Relaxed structures: Pmc21 AlInN2(100) [wurtzite (11-20)] on Fd-3m Si(110)

2 cells of AlInN2(100) on 3 of Si(110), with [001] along [001]; the film is strained by +1.2% and +0.0% in the plane and −0.2% along its normal. The learned potential PET-MAD placed the film on the substrate, for up to three pairs of terminations. DFT then relaxed up to 6 Å on each side of the interface, with the rest of the substrate held and the rest of the film rigid, and the same atoms of each slab alone.

The interface (24 Al, 6 H, 24 In, 48 N and 72 Si atoms), relaxed in r2SCAN+rVV10:
174
Lattice="0 5.431 0 -11.5209 0 0 0 0 56" pbc="T T F"
H -11.513 2.223 6.866
H -7.673 2.223 6.866
H -3.832 2.223 6.866
H -9.589 4.58 6.866
H -5.749 4.58 6.866
H -1.909 4.58 6.866
Si -9.593 0.02 8.081
Si -5.753 0.02 8.081
Si -1.913 0.02 8.081
Si -11.513 1.355 8.082
Si -7.672 1.355 8.082
Si -3.832 1.355 8.082
Si -11.515 2.723 9.982
Si -7.675 2.723 9.982
Si -3.834 2.723 9.982
Si -9.594 4.077 9.98
Si -5.754 4.077 9.98
Si -1.914 4.077 9.98
Si -9.599 0.004 11.896
Si -5.758 0.004 11.896
Si -1.918 0.004 11.896
Si -11.517 1.359 11.894
Si -7.677 1.359 11.894
Si -3.836 1.359 11.894
Si -7.681 2.716 13.809
Si -3.84 2.716 13.809
Si 0 2.716 13.809
Si -9.601 4.073 13.809
Si -5.76 4.073 13.809
Si -1.92 4.073 13.809
Si -9.601 0 15.729
Si -5.76 0 15.729
Si -1.92 0 15.729
Si -7.681 1.358 15.729
Si -3.84 1.358 15.729
Si 0 1.358 15.729
Si -7.681 2.716 17.649
Si -3.84 2.716 17.649
Si 0 2.716 17.649
Si -9.601 4.073 17.649
Si -5.76 4.073 17.649
Si -1.92 4.073 17.649
Si -9.601 0 19.569
Si -5.76 0 19.569
Si -1.92 0 19.569
Si -7.681 1.358 19.569
Si -3.84 1.358 19.569
Si 0 1.358 19.569
Si -7.681 2.716 21.489
Si -3.84 2.716 21.489
Si 0 2.716 21.489
Si -9.601 4.073 21.489
Si -5.76 4.073 21.489
Si -1.92 4.073 21.489
Si -9.601 0 23.41
Si -5.76 0 23.41
Si -1.92 0 23.41
Si -7.681 1.358 23.41
Si -3.84 1.358 23.41
Si 0 1.358 23.41
Si -7.649 2.74 25.29
Si -0.043 2.722 25.29
Si -9.607 4.031 25.276
Si -3.854 2.717 25.366
Si -5.727 4.113 25.389
Si -1.972 4.098 25.378
Si -0.056 1.228 27.078
Si -7.644 1.296 27.113
Si -9.587 5.403 27.145
Si -5.704 0.039 27.371
Si -2.035 0.01 27.352
Si -3.854 1.503 27.404
Si -0.09 2.714 28.793
Si -7.656 2.665 28.949
Si -9.625 3.869 28.884
Si -1.785 4.159 29.343
Si -5.922 4.163 29.363
Si -3.895 2.795 29.506
N -1.408 4.951 30.829
In -6.515 1.591 30.927
In -0.527 1.59 30.955
N -4.203 1.893 31.039
N -6.122 4.819 31.01
In -9.622 4.947 31.067
In -3.85 5.194 31.079
N -10.148 1.335 31.763
N -7.33 1.339 32.847
N -1.682 1.497 32.771
Al -3.324 2.361 32.782
N -8.753 4.026 32.783
N -3.225 4.212 32.822
Al -7.104 4.899 32.817
Al -1.544 5.029 32.796
Al -9.041 2.165 32.922
N -0.554 4.478 34.341
In -9.944 5.005 34.348
N -4.136 1.786 34.417
In -6.227 2.272 34.408
In -0.46 2.266 34.354
N -6.277 4.44 34.442
In -4.23 5.048 34.474
N -9.906 1.748 34.561
N -7.304 1.47 36.059
N -1.544 1.47 36.059
Al -8.997 2.318 36.059
Al -3.237 2.318 36.059
N -8.861 4.211 36.06
N -3.101 4.211 36.06
Al -7.15 5.007 36.06
Al -1.39 5.007 36.06
N -9.859 1.792 37.7
N -4.099 1.792 37.7
In -6.2 2.283 37.7
In -0.44 2.283 37.7
N -6.282 4.473 37.7
N -0.521 4.473 37.7
In -9.948 5.032 37.701
In -4.188 5.032 37.701
N -7.304 1.47 39.34
N -1.544 1.47 39.34
Al -8.997 2.318 39.34
Al -3.237 2.318 39.34
N -8.861 4.211 39.341
N -3.101 4.211 39.341
Al -7.15 5.007 39.34
Al -1.39 5.007 39.34
N -9.859 1.792 40.98
N -4.099 1.792 40.98
In -6.2 2.283 40.98
In -0.44 2.283 40.98
N -6.282 4.473 40.981
N -0.521 4.473 40.981
In -9.948 5.032 40.981
In -4.188 5.032 40.981
N -7.304 1.47 42.621
N -1.544 1.47 42.621
Al -8.997 2.318 42.621
Al -3.237 2.318 42.621
N -8.861 4.211 42.622
N -3.101 4.211 42.622
Al -7.15 5.007 42.621
Al -1.39 5.007 42.621
N -9.859 1.792 44.261
N -4.099 1.792 44.261
In -6.2 2.283 44.261
In -0.44 2.283 44.261
N -6.282 4.473 44.262
N -0.521 4.473 44.262
In -9.948 5.032 44.262
In -4.188 5.032 44.262
N -7.278 1.485 45.916
N -1.518 1.485 45.916
Al -8.983 2.309 45.868
Al -3.222 2.309 45.868
N -8.871 4.206 45.913
N -3.111 4.206 45.913
Al -7.161 5.014 45.866
Al -1.401 5.014 45.866
N -9.864 1.741 47.498
N -4.104 1.741 47.498
N -6.279 4.453 47.499
N -0.518 4.453 47.499
In -6.166 2.266 47.622
In -0.406 2.266 47.622
In -9.977 4.984 47.621
In -4.216 4.984 47.621
Al -8.777 2.364 48.882
Al -3.017 2.364 48.882
Al -7.366 5.079 48.883
Al -1.606 5.079 48.883
N -7.298 1.401 49.19
N -1.538 1.401 49.19
N -8.847 4.117 49.189
N -3.086 4.117 49.189

The strained slab of Pmc21 AlInN2(100) [wurtzite (11-20)] alone (24 Al, 24 In and 48 N atoms), relaxed in r2SCAN+rVV10:
96
Lattice="0 5.431 0 -11.5209 0 0 0 0 32" pbc="T T F"
N -9.936 1.739 7.021
N -4.175 1.739 7.021
In -6.153 2.391 7.036
In -0.392 2.391 7.036
N -6.283 4.454 7.018
N -0.522 4.454 7.018
In -10.066 5.106 7.034
In -4.305 5.106 7.034
N -7.346 1.476 8.543
N -1.585 1.476 8.543
N -8.873 4.193 8.542
N -3.112 4.193 8.542
Al -9.042 2.302 8.563
Al -3.282 2.302 8.563
Al -7.176 5.015 8.562
Al -1.416 5.015 8.562
N -9.894 1.798 10.238
N -4.133 1.797 10.238
In -6.24 2.311 10.214
In -0.48 2.311 10.214
N -6.322 4.504 10.234
N -0.562 4.504 10.234
In -9.978 5.036 10.209
In -4.217 5.036 10.209
N -7.336 1.491 11.856
N -1.575 1.491 11.856
Al -9.029 2.339 11.856
Al -3.268 2.339 11.856
N -8.893 4.232 11.857
N -3.133 4.232 11.857
Al -7.182 5.027 11.856
Al -1.422 5.027 11.856
N -9.891 1.812 13.496
N -4.131 1.812 13.496
In -6.232 2.304 13.496
In -0.471 2.304 13.496
N -6.313 4.494 13.497
N -0.553 4.494 13.497
In -9.98 5.053 13.498
In -4.219 5.053 13.498
N -7.336 1.491 15.137
N -1.575 1.491 15.137
Al -9.029 2.339 15.137
Al -3.268 2.339 15.137
N -8.893 4.232 15.138
N -3.133 4.232 15.138
Al -7.182 5.027 15.137
Al -1.422 5.027 15.137
N -9.891 1.812 16.777
N -4.131 1.812 16.777
In -6.232 2.304 16.777
In -0.471 2.304 16.777
N -6.313 4.494 16.778
N -0.553 4.494 16.778
In -9.98 5.053 16.778
In -4.219 5.053 16.778
N -7.336 1.491 18.418
N -1.575 1.491 18.418
Al -9.029 2.339 18.418
Al -3.268 2.339 18.418
N -8.893 4.232 18.419
N -3.133 4.232 18.419
Al -7.182 5.027 18.418
Al -1.422 5.027 18.418
N -9.891 1.812 20.058
N -4.131 1.812 20.058
In -6.232 2.304 20.058
In -0.471 2.304 20.058
N -6.313 4.494 20.058
N -0.553 4.494 20.058
In -9.98 5.053 20.059
In -4.219 5.053 20.059
N -7.31 1.505 21.712
N -1.549 1.505 21.712
Al -9.014 2.329 21.665
Al -3.254 2.329 21.665
N -8.903 4.227 21.71
N -3.143 4.227 21.71
Al -7.193 5.035 21.663
Al -1.432 5.035 21.663
N -9.896 1.762 23.295
N -4.135 1.762 23.295
N -6.31 4.473 23.296
N -0.55 4.473 23.296
In -6.198 2.286 23.418
In -0.437 2.286 23.418
In -10.008 5.005 23.418
In -4.248 5.005 23.418
Al -8.809 2.384 24.679
Al -3.049 2.384 24.679
Al -7.398 5.1 24.679
Al -1.638 5.1 24.679
N -7.33 1.422 24.987
N -1.569 1.422 24.987
N -8.878 4.138 24.985
N -3.118 4.138 24.985

The interface (24 Al, 6 H, 24 In, 48 N and 72 Si atoms), relaxed in r2SCAN+rVV10:
174
Lattice="0 5.431 0 -11.5209 0 0 0 0 56" pbc="T T F"
H -11.513 2.223 7.002
H -7.673 2.223 7.002
H -3.832 2.223 7.002
H -9.589 4.58 7.002
H -5.749 4.58 7.002
H -1.909 4.58 7.002
Si -9.593 0.02 8.218
Si -5.753 0.02 8.218
Si -1.913 0.02 8.218
Si -11.513 1.355 8.219
Si -7.672 1.355 8.219
Si -3.832 1.355 8.219
Si -11.515 2.723 10.118
Si -7.675 2.723 10.118
Si -3.834 2.723 10.118
Si -9.594 4.077 10.117
Si -5.754 4.077 10.117
Si -1.914 4.077 10.117
Si -9.599 0.004 12.032
Si -5.758 0.004 12.032
Si -1.918 0.004 12.032
Si -11.517 1.359 12.031
Si -7.677 1.359 12.031
Si -3.836 1.359 12.031
Si -7.681 2.716 13.945
Si -3.84 2.716 13.945
Si 0 2.716 13.945
Si -9.601 4.073 13.945
Si -5.76 4.073 13.945
Si -1.92 4.073 13.945
Si -9.601 0 15.866
Si -5.76 0 15.866
Si -1.92 0 15.866
Si -7.681 1.358 15.866
Si -3.84 1.358 15.866
Si 0 1.358 15.866
Si -7.681 2.716 17.786
Si -3.84 2.716 17.786
Si 0 2.716 17.786
Si -9.601 4.073 17.786
Si -5.76 4.073 17.786
Si -1.92 4.073 17.786
Si -9.601 0 19.706
Si -5.76 0 19.706
Si -1.92 0 19.706
Si -7.681 1.358 19.706
Si -3.84 1.358 19.706
Si 0 1.358 19.706
Si -7.681 2.716 21.626
Si -3.84 2.716 21.626
Si 0 2.716 21.626
Si -9.601 4.073 21.626
Si -5.76 4.073 21.626
Si -1.92 4.073 21.626
Si -9.601 0 23.546
Si -5.76 0 23.546
Si -1.92 0 23.546
Si -7.681 1.358 23.546
Si -3.84 1.358 23.546
Si 0 1.358 23.546
Si -11.499 2.759 25.405
Si -1.94 4.007 25.383
Si -7.665 2.682 25.538
Si -3.887 2.695 25.477
Si -9.566 4.093 25.492
Si -5.784 4.085 25.512
Si -1.902 5.396 27.213
Si -3.838 1.232 27.334
Si -0.05 1.38 27.254
Si -9.609 0.135 27.354
Si -5.793 5.364 27.527
Si -7.654 1.414 27.578
Si -3.553 2.582 29.183
Si -0.13 2.665 29.162
Si -9.846 4.192 29.185
Si -1.882 4.198 29.173
Si -7.89 2.857 29.505
Si -5.634 3.97 29.482
N -3.277 1.819 30.856
N -8.586 1.954 30.945
N -10.091 4.602 30.965
N -4.776 4.555 31.027
Al -3.005 5.368 31.036
Al -8.434 0.059 31.126
Al -10.384 2.675 31.204
Al -4.786 2.711 31.422
In -1.913 2.709 32.501
In -11.455 5.416 32.503
In -5.72 0.045 32.722
N -11.334 2.18 32.738
In -7.72 2.806 32.743
N -2.077 4.926 32.655
N -7.777 4.968 32.811
N -5.672 2.198 32.899
N -2.998 1.955 34.245
Al -2.88 0.047 34.331
N -8.832 1.951 34.336
N -10.413 4.675 34.268
N -4.581 4.668 34.333
Al -8.707 0.06 34.38
Al -10.523 2.778 34.366
Al -4.697 2.782 34.418
In -11.463 0.071 35.979
In -5.702 0.071 35.979
N -11.374 2.262 35.977
N -5.614 2.262 35.977
In -7.715 2.753 35.977
In -1.954 2.753 35.977
N -7.796 4.944 35.978
N -2.036 4.944 35.978
Al -8.665 0.046 37.618
Al -2.905 0.046 37.618
N -8.819 1.94 37.618
N -3.058 1.94 37.618
Al -10.512 2.788 37.618
Al -4.751 2.788 37.618
N -10.376 4.682 37.619
N -4.616 4.682 37.619
In -11.463 0.071 39.259
In -5.702 0.071 39.259
N -11.374 2.262 39.258
N -5.614 2.262 39.258
In -7.715 2.753 39.258
In -1.954 2.753 39.258
N -7.796 4.944 39.259
N -2.036 4.944 39.259
Al -8.665 0.046 40.899
Al -2.905 0.046 40.899
N -8.819 1.94 40.898
N -3.058 1.94 40.898
Al -10.512 2.788 40.899
Al -4.751 2.788 40.899
N -10.376 4.682 40.9
N -4.616 4.682 40.9
In -11.463 0.071 42.54
In -5.702 0.071 42.54
N -11.374 2.262 42.539
N -5.614 2.262 42.539
In -7.715 2.753 42.539
In -1.954 2.753 42.539
N -7.796 4.944 42.539
N -2.036 4.944 42.539
Al -8.665 0.046 44.179
Al -2.905 0.046 44.179
N -8.819 1.94 44.179
N -3.058 1.94 44.179
Al -10.512 2.788 44.179
Al -4.751 2.788 44.179
N -10.376 4.682 44.18
N -4.616 4.682 44.18
In -11.465 0.054 45.816
In -5.705 0.054 45.816
N -11.376 2.247 45.805
N -5.615 2.247 45.805
In -7.719 2.759 45.807
In -1.959 2.759 45.807
N -7.806 4.954 45.809
N -2.046 4.954 45.809
Al -8.663 0.038 47.472
Al -2.903 0.038 47.472
N -8.821 1.933 47.487
N -3.061 1.933 47.487
Al -10.519 2.755 47.469
Al -4.758 2.755 47.469
N -10.362 4.649 47.49
N -4.602 4.649 47.49
In -5.806 0.133 48.982
In -0.045 0.133 48.982
N -11.406 2.186 49.015
N -5.645 2.186 49.015
In -7.616 2.849 48.976
In -1.856 2.849 48.976
N -7.779 4.903 49.022
N -2.019 4.903 49.022

The strained slab of Pmc21 AlInN2(100) [wurtzite (11-20)] alone (24 Al, 24 In and 48 N atoms), relaxed in r2SCAN+rVV10:
96
Lattice="0 5.431 0 -11.5209 0 0 0 0 32" pbc="T T F"
N -8.816 1.85 7.001
N -3.056 1.85 7.001
N -10.371 4.566 7.001
N -4.61 4.566 7.001
Al -8.888 0.094 7.306
Al -3.127 0.094 7.306
Al -10.299 2.809 7.305
Al -4.539 2.809 7.305
In -7.689 2.71 8.579
In -1.928 2.71 8.579
In -11.498 5.427 8.581
In -5.737 5.427 8.581
N -11.38 2.182 8.7
N -5.62 2.182 8.701
N -7.806 4.896 8.7
N -2.046 4.896 8.7
Al -8.684 0.02 10.334
Al -2.923 0.02 10.334
N -8.801 1.919 10.286
N -3.041 1.919 10.286
Al -10.502 2.746 10.33
Al -4.742 2.746 10.33
N -10.389 4.643 10.29
N -4.629 4.643 10.29
In -11.469 0.038 11.943
In -5.708 0.038 11.943
N -11.38 2.228 11.941
N -5.62 2.228 11.941
In -7.721 2.719 11.941
In -1.96 2.719 11.941
N -7.802 4.91 11.942
N -2.042 4.91 11.942
Al -8.671 0.012 13.582
Al -2.911 0.012 13.582
N -8.825 1.907 13.582
N -3.064 1.907 13.582
Al -10.518 2.754 13.582
Al -4.758 2.754 13.582
N -10.382 4.648 13.583
N -4.622 4.648 13.583
In -11.469 0.038 15.223
In -5.708 0.038 15.223
N -11.38 2.228 15.222
N -5.62 2.228 15.222
In -7.721 2.719 15.222
In -1.96 2.719 15.222
N -7.802 4.91 15.223
N -2.042 4.91 15.223
Al -8.671 0.012 16.863
Al -2.911 0.012 16.863
N -8.825 1.907 16.863
N -3.064 1.907 16.863
Al -10.518 2.754 16.863
Al -4.758 2.754 16.863
N -10.382 4.648 16.864
N -4.622 4.648 16.864
In -11.469 0.038 18.504
In -5.708 0.038 18.504
N -11.38 2.228 18.503
N -5.62 2.228 18.503
In -7.721 2.719 18.503
In -1.96 2.719 18.503
N -7.802 4.91 18.503
N -2.042 4.91 18.503
Al -8.671 0.012 20.144
Al -2.911 0.012 20.144
N -8.825 1.907 20.143
N -3.064 1.907 20.143
Al -10.518 2.754 20.143
Al -4.758 2.754 20.143
N -10.382 4.648 20.144
N -4.622 4.648 20.144
In -11.471 0.02 21.78
In -5.711 0.02 21.78
N -11.382 2.213 21.769
N -5.622 2.213 21.769
In -7.726 2.725 21.771
In -1.965 2.725 21.771
N -7.812 4.92 21.773
N -2.052 4.92 21.773
Al -8.669 0.004 23.436
Al -2.909 0.004 23.436
Al -10.525 2.721 23.433
Al -4.764 2.721 23.433
N -8.828 1.899 23.451
N -3.067 1.899 23.451
N -10.369 4.615 23.454
N -4.608 4.615 23.454
In -5.812 0.099 24.946
In -0.052 0.099 24.946
In -7.622 2.815 24.941
In -1.862 2.815 24.941
N -11.412 2.152 24.98
N -5.652 2.152 24.98
N -7.785 4.869 24.986
N -2.025 4.869 24.986
